Relaxed structures from a DFT study of these cases:
- Mo(C6H6)2 adsorbed on a full inhibitor layer of butanethiol (bound by BuSH → C4H9* + S* + ½ H2; 2.7 per nm²) on bare W(110)
- the reaction Mo(C6H6)2 → Mo(C6H6)* + C6H6* at a full inhibitor layer of butanethiol (bound by BuSH → C4H9* + S* + ½ H2; 2.7 per nm²) on bare W(110)
- the reaction Mo(C6H6)2 → C12H11Mo* + H* (by C-H scission) at a full inhibitor layer of butanethiol (bound by BuSH → C4H9* + S* + ½ H2; 2.7 per nm²) on bare W(110)
- the reaction [S]* + Mo(C6H6)2 → [S]Mo(C6H6)* + C6H6 at a full inhibitor layer of butanethiol (bound by BuSH → C4H9* + S* + ½ H2; 2.7 per nm²) on bare W(110)
- Mo(C6H6)2 adsorbed on a full inhibitor layer of butanethiol (bound by BuSH → C4H9* + S* + ½ H2; 2.7 per nm²), less one molecule per cell, on bare W(110)
- the reaction Mo(C6H6)2 → C12H11Mo* + H* (by C-H scission) at a full inhibitor layer of butanethiol (bound by BuSH → C4H9* + S* + ½ H2; 2.7 per nm²), less one molecule per cell, on bare W(110)

They can include metastable forms and reference structures, such as a clean host or a free molecule. Learned potentials proposed many of the starting structures, and made any amorphous part.

A slab (C28H48MoS4W84), relaxed in r2SCAN+rVV10 with the first 42 atoms held:
165
Lattice="12.9382 0 0 -5.9863 11.47 0 0 0 30" pbc="T T F"
W 3.862 0.273 6
W 11.586 0.819 6
W 6.373 1.365 6
W 1.159 1.912 6
W 8.883 2.458 6
W 3.669 3.004 6
W -1.545 3.55 6
W 6.179 4.096 6
W 0.965 4.643 6
W 8.69 5.189 6
W 3.476 5.735 6
W -1.738 6.281 6
W 5.986 6.827 6
W 0.772 7.374 6
W 8.497 7.92 6
W 3.283 8.466 6
W -1.931 9.012 6
W 5.793 9.558 6
W 0.579 10.104 6
W -4.635 10.651 6
W 3.09 11.197 6
W 0 0 8.235
W 7.724 0.546 8.235
W 2.51 1.092 8.235
W 10.235 1.639 8.235
W 5.021 2.185 8.235
W -0.193 2.731 8.235
W 7.531 3.277 8.235
W 2.317 3.823 8.235
W 10.042 4.37 8.235
W 4.828 4.916 8.235
W -0.386 5.462 8.235
W 7.338 6.008 8.235
W 2.124 6.554 8.235
W -3.09 7.101 8.235
W 4.635 7.647 8.235
W -0.579 8.193 8.235
W 7.145 8.739 8.235
W 1.931 9.285 8.235
W -3.283 9.832 8.235
W 4.441 10.378 8.235
W -0.772 10.924 8.235
W -1.54 3.557 10.402
W 5.989 6.816 10.429
W 0.574 10.112 10.436
W 3.868 0.266 10.463
W 11.585 0.815 10.494
W 6.373 1.356 10.456
W 1.17 1.91 10.481
W 8.885 2.453 10.472
W 3.668 2.974 10.468
W 6.188 4.096 10.481
W 0.983 4.639 10.481
W 8.708 5.196 10.47
W 3.469 5.724 10.5
W -1.737 6.29 10.49
W 0.769 7.38 10.486
W 8.489 7.925 10.471
W 3.27 8.468 10.456
W -1.941 9.014 10.484
W 5.783 9.566 10.489
W -4.639 10.672 10.505
W 3.096 11.195 10.49
W 7.777 0.534 12.649
W -0.23 2.794 12.583
W 7.542 3.24 12.616
W 10.043 4.33 12.614
W 4.799 4.831 12.596
W -0.434 5.455 12.646
W 7.163 8.737 12.591
W -0.766 10.927 12.608
W 2.613 1.115 12.665
W 10.258 1.649 12.672
W 5.069 2.183 12.71
W 7.337 6.061 12.696
W -3.115 7.127 12.695
W 4.647 7.662 12.678
W -0.585 8.26 12.675
W 1.903 9.249 12.661
W -3.33 9.805 12.725
W 0.037 0.017 12.752
W 2.289 3.86 12.795
W 2.134 6.527 12.751
W 4.418 10.359 12.778
C 9.413 0.503 14.394
C 4.471 0.854 14.427
S 0.998 1.799 14.37
S 8.465 4.653 14.397
S 5.573 6.193 14.41
S -1.432 6.827 14.418
C -5.049 9.877 14.423
Mo 3.246 8.444 14.541
H 10.634 2.36 14.586
H 8.32 0.352 14.675
H 5.438 2.863 14.653
C 2.248 5.041 14.714
H 2.282 6.225 14.67
H -2.783 9.891 14.678
H 7.23 10.74 14.735
H 3.879 10.972 14.705
H -1.061 11.312 14.668
H 3.422 0.746 14.764
H 7.298 8.989 14.764
C 10.013 1.626 15.219
H 3.223 4.92 15.202
C 5.144 1.932 15.265
H 0.178 4.637 15.256
C -3.774 9.958 15.257
H 6.113 1.577 15.622
H 9.213 2.283 15.574
C 1.146 4.787 15.747
H -3.719 10.951 15.714
H 11.769 0.635 15.941
H -3.743 7.9 15.884
H 3.319 2.787 15.965
H 5.376 9.841 15.981
H 0.841 6.851 16.231
H 1.364 3.847 16.27
C -3.653 8.891 16.339
C 10.937 1.215 16.355
C 4.266 2.451 16.397
H -0.919 3.082 16.431
H -1.487 8.915 16.435
H 5.175 4.414 16.547
C 4.862 9.156 16.645
H 2.973 10.23 16.601
C 1.03 5.909 16.768
H 6.584 7.901 16.927
H 10.39 0.554 17.035
H 7.778 1.342 17.029
H -4.496 9.018 17.027
C 3.514 9.364 16.976
H -0.041 11.138 17.043
H 4.029 1.606 17.054
C 11.467 2.426 17.105
C -2.345 9.02 17.106
C 4.918 3.571 17.194
C 5.557 8.087 17.212
H -1.041 5.607 17.322
H 1.999 6.025 17.26
H 10.65 3.012 17.534
H -2.284 9.998 17.592
H 5.836 3.226 17.677
C -0.063 5.689 17.803
C 7.556 0.785 17.933
H -0.799 2.133 17.914
H -2.26 8.25 17.875
C 2.888 8.516 17.892
C 0.536 11.324 17.943
H 4.244 3.937 17.973
C 4.934 7.262 18.136
H 1.85 8.682 18.148
H 0.109 4.769 18.369
H -0.11 6.517 18.516
C 3.603 7.481 18.482
H 5.482 6.439 18.579
C 8.309 1.007 19.081
H 9.115 1.73 19.067
H -0.547 9.888 19.118
C 0.254 10.618 19.108
H 3.118 6.836 19.205
C 8.03 0.295 20.241
C 1.007 10.839 20.256
H 8.618 0.465 21.135
H 0.788 10.285 21.161

A slab (C22H42MoS4W84), relaxed in r2SCAN+rVV10 with the first 42 atoms held:
153
Lattice="12.9382 0 0 -5.9863 11.47 0 0 0 30" pbc="T T F"
W 3.862 0.273 6
W 11.586 0.819 6
W 6.373 1.365 6
W 1.159 1.912 6
W 8.883 2.458 6
W 3.669 3.004 6
W -1.545 3.55 6
W 6.179 4.096 6
W 0.965 4.643 6
W 8.69 5.189 6
W 3.476 5.735 6
W -1.738 6.281 6
W 5.986 6.827 6
W 0.772 7.374 6
W 8.497 7.92 6
W 3.283 8.466 6
W -1.931 9.012 6
W 5.793 9.558 6
W 0.579 10.104 6
W -4.635 10.651 6
W 3.09 11.197 6
W 0 0 8.235
W 7.724 0.546 8.235
W 2.51 1.092 8.235
W 10.235 1.639 8.235
W 5.021 2.185 8.235
W -0.193 2.731 8.235
W 7.531 3.277 8.235
W 2.317 3.823 8.235
W 10.042 4.37 8.235
W 4.828 4.916 8.235
W -0.386 5.462 8.235
W 7.338 6.008 8.235
W 2.124 6.554 8.235
W -3.09 7.101 8.235
W 4.635 7.647 8.235
W -0.579 8.193 8.235
W 7.145 8.739 8.235
W 1.931 9.285 8.235
W -3.283 9.832 8.235
W 4.441 10.378 8.235
W -0.772 10.924 8.235
W -1.54 3.538 10.417
W 0.577 10.111 10.443
W 3.869 0.267 10.468
W 11.587 0.819 10.475
W 6.369 1.363 10.466
W 1.161 1.906 10.476
W 8.885 2.452 10.479
W 3.673 2.987 10.494
W 6.187 4.107 10.49
W 0.977 4.633 10.458
W 8.7 5.194 10.473
W 3.475 5.749 10.494
W -1.746 6.282 10.488
W 5.968 6.835 10.472
W 0.769 7.369 10.478
W 8.48 7.919 10.481
W 3.273 8.47 10.465
W -1.943 9.004 10.486
W 5.787 9.556 10.475
W -4.629 10.661 10.494
W 3.091 11.2 10.473
W 7.79 0.512 12.646
W -0.196 2.736 12.621
W 7.545 3.232 12.635
W 10.047 4.318 12.612
W -0.434 5.444 12.628
W -0.596 8.257 12.648
W 7.144 8.738 12.644
W 1.91 9.245 12.607
W 4.459 10.401 12.642
W -0.778 10.924 12.612
W 2.574 1.098 12.687
W 10.279 1.623 12.698
W 5.087 2.201 12.716
W 2.345 3.871 12.653
W 4.778 4.87 12.652
W 7.34 6.055 12.707
W 2.083 6.557 12.698
W -3.114 7.116 12.709
W 4.632 7.7 12.731
W -3.345 9.797 12.733
W -5.949 11.44 12.674
C 9.484 0.343 14.386
C 4.386 0.887 14.37
S 1.395 2.47 14.414
S 8.495 4.656 14.403
S -1.402 6.799 14.41
C 2.65 7.915 14.435
C -5.033 9.944 14.447
H 1.496 5.95 14.49
S 5.624 6.206 14.48
H 8.387 0.207 14.648
H 10.6 2.279 14.607
H 2.163 8.923 14.646
H -2.749 10.038 14.594
H -1.146 11.353 14.648
H 3.318 0.765 14.666
H 5.592 2.754 14.659
H 3.957 10.826 14.703
H -5.652 10.858 14.705
H 3.663 8.052 14.873
H 7.299 9.103 14.868
C 10.052 1.474 15.231
C 1.881 6.833 15.167
C -3.721 10.054 15.224
C 4.995 1.961 15.254
H 0.925 7.234 15.514
H 6.729 0.817 15.727
H 9.231 2.059 15.656
H 4.205 2.551 15.727
H -3.674 11.046 15.68
H 11.894 0.554 15.805
H -3.511 8.011 15.829
H 3.37 5.457 15.855
H -1.283 9.17 16.164
C 11.065 1.08 16.293
C 5.976 1.397 16.273
C 2.595 6.116 16.294
C -3.442 9.002 16.285
H -0.904 3.01 16.353
H 7.174 3.178 16.483
H 1.192 4.498 16.531
Mo 5.095 6.615 16.763
H 5.433 0.685 16.905
H 3.045 6.908 16.949
C -2.073 9.2 16.919
H 10.594 0.366 16.98
C 11.583 2.296 17.047
H 8.019 6.99 16.984
C 6.629 2.473 17.117
C 1.66 5.271 17.145
H -4.213 9.072 17.054
H 6.629 9.104 17.161
H -2.019 10.164 17.433
H 10.771 2.807 17.571
H 0.867 5.883 17.582
C 7.115 7.008 17.575
C 6.317 8.185 17.644
H 5.875 3.042 17.665
H -1.865 8.418 17.651
H -0.598 2.018 17.783
H 7.328 2.047 17.841
H 2.205 4.78 17.952
H 7.193 4.879 17.959
C 6.621 5.784 18.096
C 5.074 8.153 18.352
H 4.466 9.047 18.411
C 5.363 5.742 18.773
C 4.629 6.945 18.95
H 4.981 4.805 19.159
H 3.65 6.91 19.415

A slab (C24H39MoS3W84), relaxed in r2SCAN+rVV10 with the first 42 atoms held:
151
Lattice="12.9382 0 0 -5.9863 11.47 0 0 0 27.5" pbc="T T F"
W 3.862 0.273 6
W 11.586 0.819 6
W 6.373 1.365 6
W 1.159 1.912 6
W 8.883 2.458 6
W 3.669 3.004 6
W -1.545 3.55 6
W 6.179 4.096 6
W 0.965 4.643 6
W 8.69 5.189 6
W 3.476 5.735 6
W -1.738 6.281 6
W 5.986 6.827 6
W 0.772 7.374 6
W 8.497 7.92 6
W 3.283 8.466 6
W -1.931 9.012 6
W 5.793 9.558 6
W 0.579 10.104 6
W -4.635 10.651 6
W 3.09 11.197 6
W 0 0 8.235
W 7.724 0.546 8.235
W 2.51 1.092 8.235
W 10.235 1.639 8.235
W 5.021 2.185 8.235
W -0.193 2.731 8.235
W 7.531 3.277 8.235
W 2.317 3.823 8.235
W 10.042 4.37 8.235
W 4.828 4.916 8.235
W -0.386 5.462 8.235
W 7.338 6.008 8.235
W 2.124 6.554 8.235
W -3.09 7.101 8.235
W 4.635 7.647 8.235
W -0.579 8.193 8.235
W 7.145 8.739 8.235
W 1.931 9.285 8.235
W -3.283 9.832 8.235
W 4.441 10.378 8.235
W -0.772 10.924 8.235
W -1.537 3.543 10.44
W 5.968 6.836 10.442
W 3.867 0.268 10.465
W 11.601 0.82 10.486
W 6.377 1.362 10.497
W 1.173 1.909 10.486
W 8.897 2.439 10.455
W 3.68 3.004 10.487
W 6.174 4.087 10.488
W 0.969 4.634 10.455
W 8.688 5.184 10.478
W 3.461 5.747 10.457
W -1.746 6.276 10.492
W 0.761 7.371 10.467
W 8.486 7.923 10.476
W 3.28 8.476 10.465
W -1.941 9.009 10.481
W 5.794 9.562 10.482
W 0.585 10.12 10.458
W -4.632 10.645 10.473
W 3.096 11.204 10.483
W 2.497 1.087 12.618
W 10.079 4.297 12.641
W 4.806 4.936 12.649
W 2.122 6.563 12.644
W -0.573 8.24 12.626
W 7.124 8.669 12.64
W 1.96 9.253 12.607
W 4.437 10.405 12.637
W 0.002 0.005 12.67
W 10.263 1.627 12.707
W -0.209 2.788 12.651
W 7.567 3.217 12.657
W 2.343 3.902 12.661
W -0.386 5.474 12.659
W 7.32 6.03 12.668
W -3.111 7.092 12.692
W 4.623 7.693 12.655
W -3.333 9.829 12.717
W -0.802 10.937 12.653
W 7.699 0.512 12.783
W 5.018 2.229 12.804
C 11.11 0.232 14.416
S 1.503 2.435 14.384
S 8.499 4.826 14.447
S -1.386 6.836 14.412
C 2.763 7.822 14.41
C -4.949 9.806 14.443
H 2.463 8.932 14.529
Mo 6.2 3.969 14.581
H 12.179 0.244 14.718
C 4.939 0.686 14.652
H 10.011 2.192 14.701
H 3.875 7.915 14.665
H -2.708 9.618 14.702
C 0.191 11.362 14.664
H 7.323 8.945 14.75
H -5.481 10.7 14.797
H 4.739 10.699 14.776
H 4.052 0.177 15.009
H 0.097 10.327 14.994
C 7.431 0.526 15.098
C 4.977 2.076 15.221
C 10.489 1.337 15.283
C -3.675 9.768 15.291
H 2.227 11.293 15.375
H 1.011 7.217 15.49
H 4.004 2.404 15.579
H 4.372 5.872 15.603
C 2.092 7.188 15.646
H -0.679 2.468 15.714
H 2.351 6.127 15.726
H 9.651 0.908 15.82
H -3.55 10.745 15.769
C 7.297 1.663 15.945
H 6.722 6.559 15.85
H -3.74 7.697 15.86
C 6.096 2.334 16.117
C 11.445 1.999 16.268
C -3.668 8.672 16.353
H 10.3 3.819 16.513
C 4.931 5.544 16.47
H 8.125 1.952 16.581
C 6.273 5.919 16.602
H -1.521 8.63 16.63
H 2.189 8.989 16.808
H 11.893 1.216 16.892
C 2.425 7.925 16.943
H 5.956 2.945 17.002
H -4.571 8.791 16.964
C 10.756 3.044 17.134
H 3.503 7.868 17.136
C -2.427 8.739 17.231
H 3.265 4.528 17.378
C 4.305 4.816 17.487
C 6.992 5.535 17.738
H 9.971 2.602 17.756
H -1.467 3.531 17.799
H 8.035 5.816 17.832
H -2.371 9.696 17.758
H 0.57 7.447 17.952
H -2.425 7.943 17.978
C 1.646 7.379 18.132
H 1.886 6.329 18.309
C 5.018 4.462 18.622
C 6.367 4.814 18.744
H 1.872 7.93 19.047
H 4.534 3.902 19.414
H 6.922 4.523 19.628

A slab (C24H39MoS3W84), relaxed in r2SCAN+rVV10 with the first 42 atoms held:
151
Lattice="12.9382 0 0 -5.9863 11.47 0 0 0 27.5" pbc="T T F"
W 3.862 0.273 6
W 11.586 0.819 6
W 6.373 1.365 6
W 1.159 1.912 6
W 8.883 2.458 6
W 3.669 3.004 6
W -1.545 3.55 6
W 6.179 4.096 6
W 0.965 4.643 6
W 8.69 5.189 6
W 3.476 5.735 6
W -1.738 6.281 6
W 5.986 6.827 6
W 0.772 7.374 6
W 8.497 7.92 6
W 3.283 8.466 6
W -1.931 9.012 6
W 5.793 9.558 6
W 0.579 10.104 6
W -4.635 10.651 6
W 3.09 11.197 6
W 0 0 8.235
W 7.724 0.546 8.235
W 2.51 1.092 8.235
W 10.235 1.639 8.235
W 5.021 2.185 8.235
W -0.193 2.731 8.235
W 7.531 3.277 8.235
W 2.317 3.823 8.235
W 10.042 4.37 8.235
W 4.828 4.916 8.235
W -0.386 5.462 8.235
W 7.338 6.008 8.235
W 2.124 6.554 8.235
W -3.09 7.101 8.235
W 4.635 7.647 8.235
W -0.579 8.193 8.235
W 7.145 8.739 8.235
W 1.931 9.285 8.235
W -3.283 9.832 8.235
W 4.441 10.378 8.235
W -0.772 10.924 8.235
W -1.546 3.549 10.412
W 0.577 10.111 10.435
W 3.885 0.272 10.454
W 11.596 0.818 10.473
W 6.387 1.375 10.471
W 1.161 1.907 10.462
W 8.893 2.448 10.455
W 3.676 3.014 10.498
W 6.168 4.09 10.522
W 0.975 4.64 10.467
W 8.677 5.193 10.48
W 3.459 5.741 10.475
W -1.753 6.282 10.488
W 5.963 6.829 10.462
W 0.766 7.373 10.482
W 8.48 7.923 10.489
W 3.278 8.46 10.473
W -1.952 8.993 10.48
W 5.805 9.563 10.48
W -4.633 10.658 10.491
W 3.1 11.194 10.475
W 7.781 0.484 12.638
W 2.559 1.109 12.59
W -0.233 2.77 12.594
W 10.037 4.317 12.605
W -0.441 5.453 12.642
W -0.592 8.241 12.65
W 7.122 8.697 12.649
W 1.899 9.231 12.625
W 4.48 10.428 12.644
W -0.726 10.901 12.568
W 0.054 0.015 12.722
W 10.264 1.627 12.677
W 7.573 3.233 12.664
W 2.316 3.839 12.658
W 4.795 4.932 12.711
W 7.288 6.032 12.719
W 2.11 6.553 12.715
W -3.137 7.104 12.722
W 4.618 7.696 12.666
W -3.33 9.821 12.73
W 5.057 2.218 12.916
H 4.182 0.665 13.608
C 9.503 0.356 14.392
S 1.25 2.121 14.365
S -1.404 6.825 14.424
C 2.786 7.917 14.399
C -4.981 9.986 14.412
S 8.536 4.826 14.468
H 10.665 2.263 14.585
H 1.518 6.062 14.566
H 2.416 8.975 14.61
H -2.697 10.131 14.571
H 8.421 0.198 14.667
H -5.661 10.856 14.688
H 3.999 10.852 14.711
Mo 6.256 4.001 14.758
H 3.842 7.935 14.778
H 7.392 9.117 14.834
C 5.026 2.265 15.079
C 10.074 1.502 15.216
C 1.928 6.956 15.194
C -3.679 10.18 15.189
H 6.691 0.894 15.344
H 3.309 3.57 15.472
H 0.996 7.453 15.473
H -3.632 11.215 15.545
H 9.257 2.119 15.594
C 6.224 1.794 15.726
C 4.306 3.295 15.79
H 11.875 0.556 15.876
H -3.479 8.186 15.938
H 3.512 5.83 15.993
H 7.291 7.014 15.96
H -1.259 9.321 16.224
C 11.048 1.12 16.32
H -0.874 3.03 16.34
H 1.366 4.489 16.279
C -3.418 9.206 16.326
C 2.59 6.277 16.368
C 6.849 2.54 16.723
H 5.134 7.894 16.742
C 4.932 4.009 16.832
H 10.541 0.443 17.018
C 11.577 2.35 17.044
C 1.673 5.244 17.008
C 7.083 7.056 17.024
C -2.057 9.446 16.962
H 7.822 2.243 17.098
H 2.877 7.04 17.102
H -4.215 9.317 17.068
C 6.239 3.708 17.232
H 4.439 4.847 17.302
H 0.763 5.718 17.386
H -1.985 10.458 17.368
H 10.765 2.9 17.528
C 5.862 7.546 17.467
H 8.987 6.242 17.589
H -0.631 2.08 17.809
H 2.154 4.728 17.842
H -1.875 8.74 17.775
C 8.032 6.618 17.942
H 6.736 4.316 17.974
C 5.577 7.583 18.828
H 4.621 7.96 19.175
C 7.752 6.658 19.303
C 6.521 7.136 19.746
H 8.49 6.318 20.02
H 6.302 7.164 20.807

A slab (C24H39MoS3W84), relaxed in r2SCAN+rVV10 with the first 42 atoms held:
151
Lattice="12.9382 0 0 -5.9863 11.47 0 0 0 27.5" pbc="T T F"
W 3.862 0.273 6
W 11.586 0.819 6
W 6.373 1.365 6
W 1.159 1.912 6
W 8.883 2.458 6
W 3.669 3.004 6
W -1.545 3.55 6
W 6.179 4.096 6
W 0.965 4.643 6
W 8.69 5.189 6
W 3.476 5.735 6
W -1.738 6.281 6
W 5.986 6.827 6
W 0.772 7.374 6
W 8.497 7.92 6
W 3.283 8.466 6
W -1.931 9.012 6
W 5.793 9.558 6
W 0.579 10.104 6
W -4.635 10.651 6
W 3.09 11.197 6
W 0 0 8.235
W 7.724 0.546 8.235
W 2.51 1.092 8.235
W 10.235 1.639 8.235
W 5.021 2.185 8.235
W -0.193 2.731 8.235
W 7.531 3.277 8.235
W 2.317 3.823 8.235
W 10.042 4.37 8.235
W 4.828 4.916 8.235
W -0.386 5.462 8.235
W 7.338 6.008 8.235
W 2.124 6.554 8.235
W -3.09 7.101 8.235
W 4.635 7.647 8.235
W -0.579 8.193 8.235
W 7.145 8.739 8.235
W 1.931 9.285 8.235
W -3.283 9.832 8.235
W 4.441 10.378 8.235
W -0.772 10.924 8.235
W -1.534 3.556 10.43
W 5.969 6.837 10.448
W 3.874 0.275 10.458
W 11.598 0.823 10.486
W 6.378 1.363 10.497
W 1.17 1.906 10.487
W 8.902 2.433 10.457
W 3.677 3.001 10.494
W 6.173 4.081 10.487
W 0.968 4.631 10.458
W 8.692 5.189 10.482
W 3.459 5.741 10.458
W -1.745 6.282 10.498
W 0.761 7.37 10.469
W 8.484 7.907 10.484
W 3.279 8.47 10.464
W -1.952 9.003 10.497
W 5.787 9.562 10.467
W 0.584 10.118 10.463
W -4.628 10.641 10.462
W 3.09 11.195 10.471
W 2.473 1.056 12.619
W -0.229 2.825 12.649
W 10.069 4.301 12.632
W 2.131 6.551 12.638
W 4.646 7.685 12.649
W -0.567 8.245 12.633
W 7.128 8.693 12.648
W 1.973 9.247 12.606
W -3.338 9.846 12.65
W 4.449 10.397 12.637
W 12.913 -0.001 12.652
W 10.269 1.625 12.662
W 7.575 3.205 12.66
W 2.326 3.879 12.671
W 4.793 4.917 12.653
W -0.413 5.488 12.663
W 7.278 5.978 12.665
W -0.803 10.93 12.667
W 7.723 0.506 12.772
W 5.021 2.202 12.815
W -3.147 7.123 12.796
C 11.279 0.16 14.396
S 1.432 2.366 14.387
C 2.788 7.809 14.4
S 8.513 4.819 14.458
S -1.304 6.857 14.453
C -4.162 8.71 14.451
H 2.489 8.921 14.521
Mo 6.204 3.952 14.577
H 3.902 7.907 14.648
H 7.649 8.623 14.643
C 5.024 0.632 14.675
H -3.848 7.668 14.739
C 0.289 11.327 14.672
H 6.375 11.39 14.666
H 4.775 10.684 14.752
H 4.146 0.099 15.032
H 0.215 10.294 15.009
C 7.527 0.521 15.08
H 9.99 1.832 15.072
C 5.042 2.021 15.244
H 2.362 11.325 15.331
C 10.907 1.287 15.379
H 11.709 2.027 15.372
H 1.056 7.191 15.506
H -3.925 10.613 15.481
H 4.07 2.326 15.626
H 4.447 5.874 15.596
C 2.139 7.177 15.647
H -2.53 9.534 15.59
C -3.626 9.566 15.614
H 2.414 6.121 15.729
C 7.387 1.656 15.923
H 6.786 6.527 15.997
C 6.178 2.309 16.112
H 8.228 1.952 16.539
C 4.955 5.51 16.481
C 6.288 5.872 16.703
C 10.725 0.79 16.818
H 2.223 8.986 16.794
H 9.812 0.19 16.903
C 2.479 7.927 16.935
H 6.046 2.924 16.996
C -4.104 9.072 16.98
H 7.738 9.074 17.001
H 11.557 0.115 17.051
H 3.56 7.889 17.112
H -3.791 8.029 17.106
H 3.237 4.467 17.25
C 4.269 4.747 17.431
H 9.934 2.674 17.573
C 10.71 1.943 17.814
H -1.274 2.474 17.798
C 6.936 5.448 17.866
H 7.972 5.722 18.034
H 0.647 7.413 17.967
H -3.876 10.965 18.01
C 1.726 7.378 18.138
C -3.555 9.925 18.115
H -2.462 9.916 18.113
H 1.997 6.338 18.329
C 4.912 4.35 18.593
H 10.534 1.589 18.831
C 6.25 4.696 18.808
H 1.944 7.95 19.043
H -3.892 9.566 19.089
H 4.381 3.761 19.332
H 6.751 4.374 19.714

A slab (C12H27S3W84), relaxed in r2SCAN+rVV10 with the first 42 atoms held:
126
Lattice="12.9382 0 0 -5.9863 11.47 0 0 0 25" pbc="T T F"
W 3.862 0.273 6
W 11.586 0.819 6
W 6.373 1.365 6
W 1.159 1.912 6
W 8.883 2.458 6
W 3.669 3.004 6
W -1.545 3.55 6
W 6.179 4.096 6
W 0.965 4.643 6
W 8.69 5.189 6
W 3.476 5.735 6
W -1.738 6.281 6
W 5.986 6.827 6
W 0.772 7.374 6
W 8.497 7.92 6
W 3.283 8.466 6
W -1.931 9.012 6
W 5.793 9.558 6
W 0.579 10.104 6
W -4.635 10.651 6
W 3.09 11.197 6
W 0 0 8.235
W 7.724 0.546 8.235
W 2.51 1.092 8.235
W 10.235 1.639 8.235
W 5.021 2.185 8.235
W -0.193 2.731 8.235
W 7.531 3.277 8.235
W 2.317 3.823 8.235
W 10.042 4.37 8.235
W 4.828 4.916 8.235
W -0.386 5.462 8.235
W 7.338 6.008 8.235
W 2.124 6.554 8.235
W -3.09 7.101 8.235
W 4.635 7.647 8.235
W -0.579 8.193 8.235
W 7.145 8.739 8.235
W 1.931 9.285 8.235
W -3.283 9.832 8.235
W 4.441 10.378 8.235
W -0.772 10.924 8.235
W 3.882 0.254 10.441
W -1.545 3.548 10.418
W 5.97 6.843 10.432
W 11.601 0.823 10.488
W 6.388 1.374 10.478
W 1.167 1.9 10.471
W 8.881 2.468 10.482
W 3.669 2.991 10.48
W 6.175 4.101 10.482
W 0.974 4.634 10.464
W 8.685 5.207 10.487
W 3.468 5.733 10.481
W -1.745 6.282 10.502
W 0.773 7.371 10.497
W 8.485 7.917 10.49
W 3.273 8.464 10.471
W -1.953 8.982 10.504
W 5.795 9.571 10.467
W 0.584 10.104 10.46
W -4.622 10.652 10.489
W 3.093 11.208 10.481
W 7.731 0.541 12.63
W 2.561 1.049 12.644
W 5.053 2.192 12.621
W -0.248 2.833 12.612
W 10.069 4.294 12.609
W 4.802 4.863 12.626
W 7.22 6 12.626
W 4.665 7.669 12.644
W 4.459 10.405 12.616
W -0.783 10.912 12.6
W 0.005 0.051 12.702
W 10.24 1.628 12.725
W 7.519 3.275 12.697
W 2.322 3.815 12.655
W -0.438 5.478 12.659
W 2.142 6.536 12.702
W -0.553 8.266 12.668
W 7.151 8.731 12.65
W 1.96 9.286 12.663
W -3.295 9.843 12.673
W -3.164 7.082 12.834
C 11.168 0.144 14.402
S 1.267 2.127 14.357
S 8.592 5.032 14.361
C 2.982 7.807 14.368
S -1.29 6.874 14.454
C -4.151 8.725 14.452
H 4.077 7.933 14.648
H 12.242 0.018 14.73
H 10.124 2.166 14.651
H 1.712 5.993 14.671
H -3.835 7.681 14.737
H 7.668 8.639 14.668
H 2.549 8.814 14.668
H 4.715 10.642 14.741
C 10.551 1.269 15.238
C 2.386 6.723 15.256
H 8.719 0.207 15.548
H -2.496 9.698 15.462
H 3.183 6.072 15.62
C -3.578 9.583 15.602
H -4.005 10.589 15.557
H 11.338 1.779 15.802
H 0.743 7.89 15.987
C 9.419 0.803 16.148
H 8.19 2.578 16.054
C 1.521 7.24 16.398
H 0.281 5.473 16.574
C 8.683 1.957 16.808
H 9.844 0.132 16.903
H 2.155 7.866 17.036
H -3.415 7.954 16.997
C -3.837 8.965 16.976
H 8.02 8.854 17.122
C 0.904 6.109 17.207
H 9.365 2.595 17.375
H 7.915 1.591 17.489
H 1.677 5.482 17.657
H 0.275 6.499 18.009
H -2.155 9.891 17.973
C -3.237 9.805 18.094
H -3.651 10.816 18.09
H -3.431 9.366 19.074
